Relaxed structures from a DFT study of SiH3OCH(CH2N(CH3)2)(CH3) adsorbed on Ni(111)

They can include metastable forms and reference structures, such as a clean host or a free molecule. Learned potentials proposed many of the starting structures, and made any amorphous part.

A slab (C5H15NNi64OSi, net moment 39.4 μB), relaxed in rev-vdW-DF2 with the first 32 atoms held:
87
Lattice="9.8909 0 0 -4.9455 8.5658 0 0 0 27.5" pbc="T T F"
Ni 0 0 6
Ni 2.473 0 6
Ni 4.946 0 6
Ni 7.418 0 6
Ni -1.236 2.141 6
Ni 1.236 2.141 6
Ni 3.709 2.141 6
Ni 6.182 2.141 6
Ni -2.473 4.283 6
Ni 0 4.283 6
Ni 2.473 4.283 6
Ni 4.946 4.283 6
Ni -3.709 6.424 6
Ni -1.236 6.424 6
Ni 1.236 6.424 6
Ni 3.709 6.424 6
Ni 0 1.428 8.019
Ni 2.473 1.428 8.019
Ni 4.946 1.428 8.019
Ni 7.418 1.428 8.019
Ni -1.236 3.569 8.019
Ni 1.236 3.569 8.019
Ni 3.709 3.569 8.019
Ni 6.182 3.569 8.019
Ni -2.473 5.71 8.019
Ni 0 5.71 8.019
Ni 2.473 5.71 8.019
Ni 4.946 5.71 8.019
Ni -3.709 7.852 8.019
Ni -1.236 7.852 8.019
Ni 1.236 7.852 8.019
Ni 3.709 7.852 8.019
Ni 1.242 0.711 10.031
Ni 3.713 0.712 10.031
Ni 6.184 0.71 10.03
Ni 8.659 0.711 10.031
Ni 0.005 2.853 10.031
Ni 2.477 2.857 10.035
Ni 4.948 2.856 10.033
Ni 7.422 2.853 10.03
Ni -1.232 4.996 10.03
Ni 1.244 4.993 10.034
Ni 3.713 4.994 10.037
Ni 6.181 4.993 10.035
Ni -2.469 7.135 10.031
Ni 0.004 7.135 10.03
Ni 2.479 7.133 10.033
Ni 4.947 7.133 10.034
Ni 0.006 0.002 12.028
Ni 7.421 0.002 12.025
Ni -1.231 2.138 12.03
Ni 1.236 2.134 12.026
Ni 3.712 2.13 12.023
Ni 6.19 2.133 12.025
Ni -2.463 4.28 12.025
Ni -0.004 4.279 12.025
Ni 4.955 4.274 12.048
Ni -3.7 6.425 12.025
Ni -1.233 6.422 12.032
Ni 1.233 6.427 12.022
Ni 3.713 6.431 12.046
Ni -2.469 8.562 12.033
Ni 0.003 8.562 12.03
Ni 2.469 4.277 12.051
H 4.89 4.001 14.147
H 2.386 4.329 14.087
H 3.704 6.551 14.193
H 6.289 1.932 14.573
C 2.498 4.305 15.223
C 4.927 4.294 15.248
C 3.698 6.38 15.315
H 5.774 4.989 15.361
H 2.494 3.249 15.519
C 6.443 2.313 15.598
H 7.317 2.982 15.592
H 1.616 4.81 15.64
N 3.707 4.973 15.623
H 2.788 6.858 15.706
H 4.588 6.876 15.726
H 4.337 2.363 16.034
C 5.207 3.047 16.087
H 6.658 1.46 16.256
O 5.421 3.421 17.449
H 2.953 3.708 18.248
H 4.392 5.683 18.335
Si 4.351 4.196 18.455
H 4.811 3.826 19.823

A slab (C5H15NNi64OSi, net moment 39.4 μB), relaxed in rev-vdW-DF2 with the first 32 atoms held:
87
Lattice="9.8909 0 0 -4.9455 8.5658 0 0 0 27.5" pbc="T T F"
Ni 0 0 6
Ni 2.473 0 6
Ni 4.946 0 6
Ni 7.418 0 6
Ni -1.236 2.141 6
Ni 1.236 2.141 6
Ni 3.709 2.141 6
Ni 6.182 2.141 6
Ni -2.473 4.283 6
Ni 0 4.283 6
Ni 2.473 4.283 6
Ni 4.946 4.283 6
Ni -3.709 6.424 6
Ni -1.236 6.424 6
Ni 1.236 6.424 6
Ni 3.709 6.424 6
Ni 0 1.428 8.019
Ni 2.473 1.428 8.019
Ni 4.946 1.428 8.019
Ni 7.418 1.428 8.019
Ni -1.236 3.569 8.019
Ni 1.236 3.569 8.019
Ni 3.709 3.569 8.019
Ni 6.182 3.569 8.019
Ni -2.473 5.71 8.019
Ni 0 5.71 8.019
Ni 2.473 5.71 8.019
Ni 4.946 5.71 8.019
Ni -3.709 7.852 8.019
Ni -1.236 7.852 8.019
Ni 1.236 7.852 8.019
Ni 3.709 7.852 8.019
Ni 1.24 0.716 10.035
Ni 3.712 0.712 10.031
Ni 6.186 0.712 10.03
Ni 8.66 0.715 10.033
Ni 0.004 2.853 10.037
Ni 2.473 2.852 10.035
Ni 4.949 2.855 10.03
Ni 7.426 2.852 10.035
Ni -1.23 4.992 10.034
Ni 1.238 4.992 10.033
Ni 3.713 4.994 10.03
Ni 6.186 4.994 10.031
Ni -2.47 7.135 10.031
Ni 0.004 7.135 10.031
Ni 2.478 7.135 10.03
Ni 4.95 7.137 10.031
Ni 3.719 2.138 12.026
Ni 6.179 2.139 12.024
Ni 8.651 2.134 12.048
Ni 0.003 4.291 12.046
Ni 2.483 4.286 12.023
Ni 4.949 4.281 12.032
Ni 7.416 4.284 12.024
Ni -3.706 6.422 12.032
Ni -1.235 6.428 12.027
Ni 1.241 6.427 12.025
Ni 3.714 6.421 12.031
Ni -2.465 8.559 12.027
Ni 0.002 8.563 12.029
Ni 2.472 8.558 12.025
Ni 4.949 8.555 12.024
Ni 1.247 2.136 12.052
H 8.69 1.888 14.147
H 1.306 2.191 14.1
H 0.02 4.43 14.183
H 2.31 8.412 14.587
C -1.244 2.196 15.243
C 1.185 2.173 15.234
H 7.81 2.905 15.339
C 0.014 4.266 15.306
H 1.171 1.119 15.534
C 7.098 0.243 15.604
H 6.234 0.926 15.58
N -0.017 2.861 15.622
H 2.071 2.667 15.656
H 0.927 4.733 15.701
H -0.872 4.777 15.706
H 9.2 0.268 16.062
C 8.34 0.965 16.096
H 1.917 7.969 16.272
O 8.117 1.361 17.451
H 0.692 1.616 18.268
H -0.715 3.616 18.319
Si -0.699 2.129 18.457
H 8.714 1.784 19.825

A slab (C5H15NNi64OSi, net moment 39.4 μB), relaxed in rev-vdW-DF2 with the first 32 atoms held:
87
Lattice="9.8909 0 0 -4.9455 8.5658 0 0 0 27.5" pbc="T T F"
Ni 0 0 6
Ni 2.473 0 6
Ni 4.946 0 6
Ni 7.418 0 6
Ni -1.236 2.141 6
Ni 1.236 2.141 6
Ni 3.709 2.141 6
Ni 6.182 2.141 6
Ni -2.473 4.283 6
Ni 0 4.283 6
Ni 2.473 4.283 6
Ni 4.946 4.283 6
Ni -3.709 6.424 6
Ni -1.236 6.424 6
Ni 1.236 6.424 6
Ni 3.709 6.424 6
Ni 0 1.428 8.019
Ni 2.473 1.428 8.019
Ni 4.946 1.428 8.019
Ni 7.418 1.428 8.019
Ni -1.236 3.569 8.019
Ni 1.236 3.569 8.019
Ni 3.709 3.569 8.019
Ni 6.182 3.569 8.019
Ni -2.473 5.71 8.019
Ni 0 5.71 8.019
Ni 2.473 5.71 8.019
Ni 4.946 5.71 8.019
Ni -3.709 7.852 8.019
Ni -1.236 7.852 8.019
Ni 1.236 7.852 8.019
Ni 3.709 7.852 8.019
Ni 1.241 0.711 10.031
Ni 3.714 0.711 10.029
Ni 6.185 0.711 10.028
Ni 8.658 0.711 10.03
Ni 0.005 2.853 10.033
Ni 2.478 2.853 10.031
Ni 4.949 2.857 10.034
Ni 7.422 2.853 10.03
Ni -1.232 4.995 10.031
Ni 1.241 4.995 10.03
Ni 3.715 4.996 10.037
Ni 6.184 4.996 10.037
Ni -2.473 7.133 10.037
Ni 0.004 7.137 10.029
Ni 2.481 7.133 10.034
Ni 4.95 7.133 10.037
Ni 0.004 0.007 12.022
Ni 2.479 0.003 12.027
Ni 7.42 0.004 12.024
Ni -1.231 2.14 12.032
Ni 1.24 2.14 12.033
Ni 3.71 2.135 12.027
Ni 6.189 2.136 12.024
Ni -2.46 4.275 12.022
Ni 0.004 4.28 12.033
Ni 2.469 4.277 12.022
Ni 4.949 4.273 12.048
Ni -1.226 6.421 12.027
Ni 1.234 6.42 12.024
Ni 3.708 6.426 12.05
Ni 0.002 8.563 12.027
Ni -3.7 6.424 12.052
H -3.639 6.385 14.102
H 3.74 6.657 14.145
H 4.992 4.127 14.172
H 7.222 0.108 14.592
C 3.699 6.341 15.239
C 6.128 6.396 15.236
C 4.984 4.288 15.297
H 2.871 5.62 15.328
H -3.793 7.449 15.54
N 4.934 5.691 15.617
H 1.268 7.574 15.576
C 2.122 8.269 15.607
H 4.104 3.764 15.695
H 5.903 3.832 15.69
H -2.871 5.913 15.658
C 3.372 7.562 16.099
H 4.223 8.271 16.072
H 6.817 0.536 16.279
O 3.151 7.155 17.45
H 4.241 4.911 18.308
H 5.616 6.933 18.277
Si 4.233 6.397 18.456
H 3.743 6.724 19.825

A slab (C5H15NNi64OSi, net moment 39.4 μB), relaxed in rev-vdW-DF2 with the first 32 atoms held:
87
Lattice="9.8909 0 0 -4.9455 8.5658 0 0 0 27.5" pbc="T T F"
Ni 0 0 6
Ni 2.473 0 6
Ni 4.946 0 6
Ni 7.418 0 6
Ni -1.236 2.141 6
Ni 1.236 2.141 6
Ni 3.709 2.141 6
Ni 6.182 2.141 6
Ni -2.473 4.283 6
Ni 0 4.283 6
Ni 2.473 4.283 6
Ni 4.946 4.283 6
Ni -3.709 6.424 6
Ni -1.236 6.424 6
Ni 1.236 6.424 6
Ni 3.709 6.424 6
Ni 0 1.428 8.019
Ni 2.473 1.428 8.019
Ni 4.946 1.428 8.019
Ni 7.418 1.428 8.019
Ni -1.236 3.569 8.019
Ni 1.236 3.569 8.019
Ni 3.709 3.569 8.019
Ni 6.182 3.569 8.019
Ni -2.473 5.71 8.019
Ni 0 5.71 8.019
Ni 2.473 5.71 8.019
Ni 4.946 5.71 8.019
Ni -3.709 7.852 8.019
Ni -1.236 7.852 8.019
Ni 1.236 7.852 8.019
Ni 3.709 7.852 8.019
Ni 1.242 0.711 10.031
Ni 3.713 0.712 10.031
Ni 6.185 0.711 10.03
Ni 8.659 0.711 10.031
Ni 0.005 2.853 10.031
Ni 2.478 2.857 10.035
Ni 4.949 2.856 10.033
Ni 7.422 2.853 10.03
Ni -1.232 4.996 10.03
Ni 1.244 4.993 10.035
Ni 3.713 4.994 10.037
Ni 6.182 4.993 10.035
Ni -2.469 7.136 10.031
Ni 0.005 7.135 10.03
Ni 2.479 7.133 10.033
Ni 4.947 7.133 10.034
Ni 0.006 0.003 12.028
Ni 7.421 0.003 12.025
Ni -1.23 2.139 12.029
Ni 1.237 2.135 12.027
Ni 3.713 2.131 12.024
Ni 6.191 2.134 12.025
Ni -2.462 4.281 12.024
Ni -0.002 4.279 12.026
Ni 4.956 4.275 12.048
Ni -3.699 6.426 12.024
Ni -1.233 6.423 12.032
Ni 1.234 6.427 12.023
Ni 3.713 6.432 12.046
Ni -2.468 8.563 12.033
Ni 0.003 8.563 12.031
Ni 2.47 4.278 12.051
H 4.917 4.025 14.147
H 2.412 4.331 14.1
H 3.707 6.569 14.179
H 6.343 1.978 14.586
C 2.532 4.317 15.235
C 4.961 4.334 15.243
H 5.801 5.04 15.338
C 3.71 6.406 15.303
H 2.543 3.263 15.539
C 6.504 2.376 15.603
H 7.37 3.055 15.576
N 3.736 5.002 15.621
H 1.648 4.815 15.654
H 2.798 6.877 15.696
H 4.597 6.915 15.703
H 4.403 2.408 16.064
C 5.266 3.102 16.096
H 6.738 1.535 16.271
O 5.491 3.498 17.45
H 3.028 3.759 18.271
H 4.439 5.756 18.318
Si 4.42 4.27 18.458
H 4.899 3.926 19.825

A slab (C5H15NNi64OSi, net moment 39.4 μB), relaxed in rev-vdW-DF2 with the first 32 atoms held:
87
Lattice="9.8909 0 0 -4.9455 8.5658 0 0 0 27.5" pbc="T T F"
Ni 0 0 6
Ni 2.473 0 6
Ni 4.946 0 6
Ni 7.418 0 6
Ni -1.236 2.141 6
Ni 1.236 2.141 6
Ni 3.709 2.141 6
Ni 6.182 2.141 6
Ni -2.473 4.283 6
Ni 0 4.283 6
Ni 2.473 4.283 6
Ni 4.946 4.283 6
Ni -3.709 6.424 6
Ni -1.236 6.424 6
Ni 1.236 6.424 6
Ni 3.709 6.424 6
Ni 0 1.428 8.019
Ni 2.473 1.428 8.019
Ni 4.946 1.428 8.019
Ni 7.418 1.428 8.019
Ni -1.236 3.569 8.019
Ni 1.236 3.569 8.019
Ni 3.709 3.569 8.019
Ni 6.182 3.569 8.019
Ni -2.473 5.71 8.019
Ni 0 5.71 8.019
Ni 2.473 5.71 8.019
Ni 4.946 5.71 8.019
Ni -3.709 7.852 8.019
Ni -1.236 7.852 8.019
Ni 1.236 7.852 8.019
Ni 3.709 7.852 8.019
Ni 1.241 0.711 10.03
Ni 3.713 0.716 10.036
Ni 6.185 0.711 10.031
Ni 8.659 0.711 10.033
Ni 0.004 2.853 10.03
Ni 2.479 2.853 10.037
Ni 4.948 2.853 10.037
Ni 7.422 2.853 10.03
Ni -1.232 4.995 10.028
Ni 1.244 4.992 10.034
Ni 3.713 4.992 10.037
Ni 6.182 4.992 10.034
Ni -2.468 7.135 10.029
Ni 0.003 7.135 10.029
Ni 2.477 7.135 10.03
Ni 4.95 7.135 10.031
Ni -1.233 2.137 12.031
Ni 1.232 2.133 12.021
Ni 6.195 2.134 12.022
Ni -2.465 4.279 12.025
Ni -0.003 4.279 12.025
Ni 2.47 4.282 12.049
Ni 4.956 4.285 12.048
Ni -3.704 6.426 12.027
Ni -1.233 6.423 12.028
Ni 1.239 6.428 12.024
Ni 3.712 6.43 12.023
Ni -4.942 8.563 12.033
Ni -2.473 8.558 12.026
Ni 0.008 8.558 12.026
Ni 2.478 8.563 12.033
Ni 3.714 2.133 12.052
H 3.808 2.083 14.087
H 2.277 4.096 14.147
H 5.084 4.331 14.185
H -0.21 4.289 14.581
C 3.732 2.172 15.223
C 2.519 4.277 15.246
C 4.94 4.244 15.308
H 2.703 5.357 15.355
H 2.817 1.647 15.52
H 4.608 1.657 15.64
N 3.714 3.554 15.619
C 0.049 4.614 15.604
H 0.197 5.705 15.594
H 5.806 3.691 15.698
H 4.93 5.263 15.716
H 1.137 2.811 16.043
C 1.3 3.906 16.091
H -0.797 4.381 16.265
O 1.523 4.282 17.451
H 2.993 2.278 18.25
H 4 4.505 18.33
Si 2.728 3.735 18.455
H 2.183 3.955 19.824
